Relaxed structures: P-3m1 Pr2O3(01-11) on I-42d AgAlTe2(110)

2 cells of Pr2O3(01-11) on 1 of AgAlTe2(110), with [2-1-10] along [1-11]; the film is strained by +4.6% and −3.9% in the plane and +0.7% along its normal. The learned potential PET-MAD placed the film on the substrate, for up to three pairs of terminations. DFT then relaxed up to 6 Å on each side of the interface, with the rest of the substrate held and the rest of the film rigid, and the same atoms of each slab alone.

The interface (9 Ag, 9 Al, 42 O, 28 Pr and 18 Te atoms), relaxed in r2SCAN+rVV10:
106
Lattice="7.5008 0 0 -2.1458 7.1874 0 0 0 53.76" pbc="T T F"
Te 0.201 2.845 6.644
Te 2.62 6.291 7.291
Ag 7.16 0.499 7.912
Al 2.142 3.804 7.905
Ag -0.656 3.458 9.193
Te 3.977 2.705 9.381
Al 3.734 0.082 9.469
Te -0.849 6.293 9.616
Te 2.865 6.362 11.605
Al 0 0 11.696
Ag 2.677 3.594 11.696
Te 0.079 2.622 11.786
Te -0.994 6.216 13.845
Ag 3.75 0 13.936
Al -1.073 3.594 13.936
Te 3.938 2.768 14.027
Te 0.187 2.768 16.086
Ag 0 0 16.177
Al 2.677 3.594 16.177
Te 2.756 6.216 16.268
Te 3.829 2.622 18.327
Al 3.75 0 18.418
Ag -1.073 3.594 18.418
Te -0.886 6.362 18.509
Al 0.023 0.019 20.648
Te 2.904 6.325 20.556
Te 0.096 2.642 20.717
Ag 2.737 3.535 20.745
Al 6.404 3.636 22.817
Te -0.899 6.264 22.767
Ag 1.856 7.05 23.033
Te 3.968 2.662 23.083
Ag 6.986 0.27 24.533
Te 0.096 2.937 24.997
Al 2.702 3.353 25.305
Te 2.736 6.019 25.474
O 3.016 2.59 26.84
O 6.707 2.151 27.803
Pr 4.729 1.263 27.998
Pr 1.119 1.082 28.098
Pr 2.981 4.741 28.53
Pr -0.75 4.446 28.6
O 0.93 6.338 28.6
O 5.018 6.254 28.61
O 1.288 3.307 29.127
O 4.68 3.342 29.154
O 4.99 0.75 30.259
O 1.271 0.799 30.355
Pr 0.992 6.752 31.03
Pr 4.732 6.782 31.018
O -0.727 4.715 31.079
O 2.971 4.876 31.162
Pr 1.234 2.931 31.424
Pr 4.956 2.903 31.417
O 3.106 1.776 32.196
O 6.836 1.776 32.178
O 1.105 6.278 33.322
O 4.855 6.278 33.322
Pr -0.763 5.038 34.035
Pr 2.988 5.038 34.035
O 1.217 3.163 34.237
O 4.967 3.163 34.237
Pr 3.196 1.288 34.44
Pr 6.947 1.288 34.44
O 1.328 0.048 35.156
O 5.078 0.048 35.156
O -0.706 4.574 36.278
O 3.044 4.574 36.278
Pr 1.176 3.334 36.991
Pr 4.927 3.334 36.991
O 3.156 1.459 37.192
O 6.906 1.459 37.192
Pr -0.76 6.772 37.395
Pr 2.99 6.772 37.395
O 1.121 5.532 38.112
O 4.872 5.532 38.112
O 1.233 2.87 39.233
O 4.983 2.87 39.233
Pr 3.116 1.63 39.946
Pr 6.866 1.63 39.946
O -0.801 6.943 40.148
O 2.95 6.943 40.148
Pr 1.179 5.068 40.35
Pr 4.929 5.068 40.35
O -0.69 3.828 41.067
O 3.06 3.828 41.067
O 3.198 1.185 42.22
O 6.948 1.185 42.22
Pr 1.323 0.008 42.95
Pr 5.074 0.008 42.95
O 1.176 5.302 43.294
O 4.926 5.302 43.294
Pr -0.598 3.384 43.414
Pr 3.152 3.384 43.414
O 1.282 2.157 44.128
O 5.032 2.157 44.128
O -0.695 6.779 45.204
O 3.056 6.779 45.204
Pr 1.174 5.582 45.901
Pr 4.924 5.582 45.901
O -0.675 3.842 45.967
O 3.075 3.842 45.967
Pr 1.448 1.684 46.412
Pr 5.198 1.684 46.412
O 3.315 0.531 47.064
O 7.066 0.531 47.064

The strained slab of P-3m1 Pr2O3(01-11) alone (42 O and 28 Pr atoms), relaxed in r2SCAN+rVV10:
70
Lattice="7.5008 0 0 -2.1458 7.1874 0 0 0 33.6" pbc="T T F"
O 3.021 2.43 6.972
O 6.772 2.43 6.972
Pr 1.135 1.3 7.665
Pr 4.886 1.3 7.665
O 1.143 6.289 8.075
O 4.893 6.289 8.075
Pr -0.732 4.552 8.166
Pr 3.019 4.553 8.167
O 1.139 3.361 8.848
O 4.89 3.361 8.848
O 1.318 0.777 9.918
O 5.068 0.777 9.918
Pr 1.048 6.753 10.611
Pr 4.799 6.753 10.611
O -0.725 4.82 10.754
O 3.025 4.82 10.753
Pr 1.27 2.917 11.087
Pr 5.021 2.917 11.087
O 3.146 1.762 11.8
O 6.897 1.762 11.8
O 1.145 6.29 12.928
O 4.895 6.29 12.928
Pr -0.723 5.05 13.641
Pr 3.027 5.05 13.641
O 1.256 3.175 13.843
O 5.007 3.175 13.843
Pr 3.236 1.3 14.046
Pr 6.987 1.3 14.046
O 1.367 0.06 14.762
O 5.118 0.06 14.762
O -0.666 4.586 15.884
O 3.084 4.586 15.884
Pr 1.216 3.346 16.597
Pr 4.967 3.346 16.597
O 3.196 1.472 16.798
O 6.946 1.472 16.798
Pr -0.721 6.784 17.001
Pr 3.03 6.784 17.001
O 1.161 5.544 17.718
O 4.911 5.544 17.718
O 1.273 2.882 18.839
O 5.023 2.882 18.839
Pr 3.156 1.642 19.552
Pr 6.906 1.642 19.552
O -0.761 6.955 19.753
O 2.989 6.955 19.753
Pr 1.219 5.08 19.956
Pr 4.969 5.08 19.956
O -0.65 3.84 20.673
O 3.1 3.84 20.673
O 3.237 1.197 21.826
O 6.988 1.197 21.826
Pr 1.363 0.02 22.556
Pr 5.114 0.02 22.556
O 1.215 5.314 22.9
O 4.966 5.314 22.9
Pr -0.558 3.396 23.02
Pr 3.192 3.396 23.02
O 1.322 2.169 23.733
O 5.072 2.169 23.733
O -0.655 6.791 24.81
O 3.096 6.791 24.81
Pr 1.214 5.594 25.507
Pr 4.964 5.594 25.507
O -0.635 3.854 25.573
O 3.115 3.854 25.573
Pr 1.487 1.697 26.018
Pr 5.238 1.697 26.018
O 3.355 0.543 26.67
O 7.106 0.543 26.67
